Relaxed point defects in TaCo (Pnma)

Each is one defect in a periodic cell, named by the atoms that it adds and removes. Nearby atoms may have rearranged, and its site needn't be the most stable one. Unless it was free, the lattice is the bulk crystal's, which may come from another functional.

One Ta vacancy (Co32Ta31, net moment 1.3 μB), relaxed in r2SCAN:
63
Lattice="0 0 -10.1998 5.4031 8.256 5.0999 21.6123 16.512 0" pbc="T T T"
Co 0.87 0.965 -9.478
Ta 6.298 5.122 -9.538
Ta 11.697 9.279 -9.524
Ta 17.119 13.429 -9.53
Ta 7.23 7.201 -7.022
Ta 12.65 11.342 -6.963
Ta 18.004 15.499 -6.968
Ta 23.458 19.651 -6.966
Co 5.732 5.15 -6.915
Co 11.134 9.286 -6.878
Co 16.494 13.43 -6.906
Co 21.966 17.56 -6.902
Co 8.364 9.293 -5.884
Co 13.864 13.386 -5.86
Co 19.269 17.534 -5.891
Co 24.736 21.724 -5.84
Ta 0.885 1.052 -4.441
Co 2.433 3.131 -4.356
Ta 6.268 5.178 -4.44
Co 7.74 7.249 -4.397
Ta 11.708 9.296 -4.387
Ta 17.078 13.453 -4.445
Co 18.626 15.491 -4.351
Co 13.27 11.311 -4.335
Ta 8.904 9.286 -3.273
Co 10.471 11.328 -3.314
Co 15.888 15.493 -3.313
Co 21.284 19.624 -3.308
Ta 3.632 5.26 -3.227
Ta 14.405 13.403 -3.232
Ta 19.816 17.552 -3.212
Ta 7.149 7.204 -1.949
Ta 12.651 11.31 -1.909
Ta 18.075 15.476 -1.871
Ta 23.464 19.66 -1.932
Co 5.726 5.144 -1.808
Co 11.075 9.283 -1.794
Co 16.538 13.439 -1.797
Co 22.01 17.556 -1.811
Co 8.414 9.293 -0.786
Co 13.821 13.406 -0.775
Co 19.223 17.526 -0.776
Co 24.641 21.686 -0.762
Ta 9.954 11.343 -0.673
Ta 15.327 15.496 -0.686
Ta 26.159 23.727 -0.669
Ta 20.815 19.539 -0.643
Co 2.268 3.067 0.721
Co 7.75 7.214 0.698
Co 13.168 11.352 0.742
Co 18.585 15.504 0.761
Co 5.071 7.222 1.8
Co 10.471 11.347 1.803
Co 15.867 15.5 1.765
Ta 19.924 17.456 1.826
Co 21.335 19.595 1.804
Ta 3.584 5.142 1.859
Ta 8.981 9.282 1.88
Ta 14.372 13.436 1.86
Ta 9.901 11.325 4.438
Ta 15.291 15.493 4.402
Ta 20.742 19.621 4.427
Ta 26.236 23.822 4.563

One Co vacancy (Co31Ta32, net moment 1.4 μB), relaxed in r2SCAN:
63
Lattice="0 0 -10.1998 5.4031 8.256 5.0999 21.6123 16.512 0" pbc="T T T"
Ta 0.869 1.032 -9.528
Ta 6.257 5.169 -9.539
Ta 11.66 9.288 -9.512
Ta 17.063 13.407 -9.539
Ta 7.218 7.216 -6.983
Ta 12.631 11.35 -6.978
Ta 18.042 15.479 -6.977
Ta 23.397 19.5 -6.978
Co 5.724 5.154 -6.899
Co 11.125 9.288 -6.887
Co 16.53 13.422 -6.899
Co 8.406 9.288 -5.853
Co 13.779 13.44 -5.861
Co 24.586 21.648 -5.861
Co 19.17 17.544 -5.843
Ta 0.875 1.032 -4.487
Co 2.348 3.081 -4.356
Ta 6.286 5.153 -4.439
Ta 11.718 9.288 -4.417
Ta 17.092 13.423 -4.439
Co 7.767 7.231 -4.349
Co 13.187 11.358 -4.343
Co 18.59 15.475 -4.336
Co 5.086 7.227 -3.296
Co 10.508 11.346 -3.309
Co 15.885 15.478 -3.302
Co 21.261 19.616 -3.292
Ta 3.577 5.153 -3.231
Ta 9.019 9.288 -3.245
Ta 14.383 13.423 -3.231
Ta 19.794 17.544 -3.224
Ta 7.188 7.332 -1.878
Ta 12.639 11.353 -1.877
Ta 18.034 15.482 -1.878
Ta 23.427 19.616 -1.883
Co 5.736 5.176 -1.801
Co 11.14 9.288 -1.781
Co 16.542 13.4 -1.801
Co 21.936 17.544 -1.795
Co 8.498 9.288 -0.745
Ta 9.914 11.364 -0.682
Co 13.867 13.402 -0.748
Ta 15.333 15.484 -0.676
Co 19.261 17.544 -0.723
Ta 20.727 19.628 -0.67
Co 24.673 21.686 -0.748
Ta 26.148 23.812 -0.677
Co 7.751 7.239 0.744
Co 2.364 3.089 0.751
Co 13.187 11.357 0.764
Co 18.59 15.474 0.757
Co 5.052 7.216 1.807
Co 10.482 11.354 1.798
Co 15.912 15.486 1.791
Co 21.295 19.605 1.804
Ta 3.559 5.128 1.897
Ta 8.964 9.288 1.883
Ta 14.366 13.448 1.897
Ta 19.86 17.544 1.931
Ta 9.93 11.348 4.424
Ta 15.317 15.468 4.418
Ta 20.745 19.532 4.423
Ta 26.13 23.716 4.43
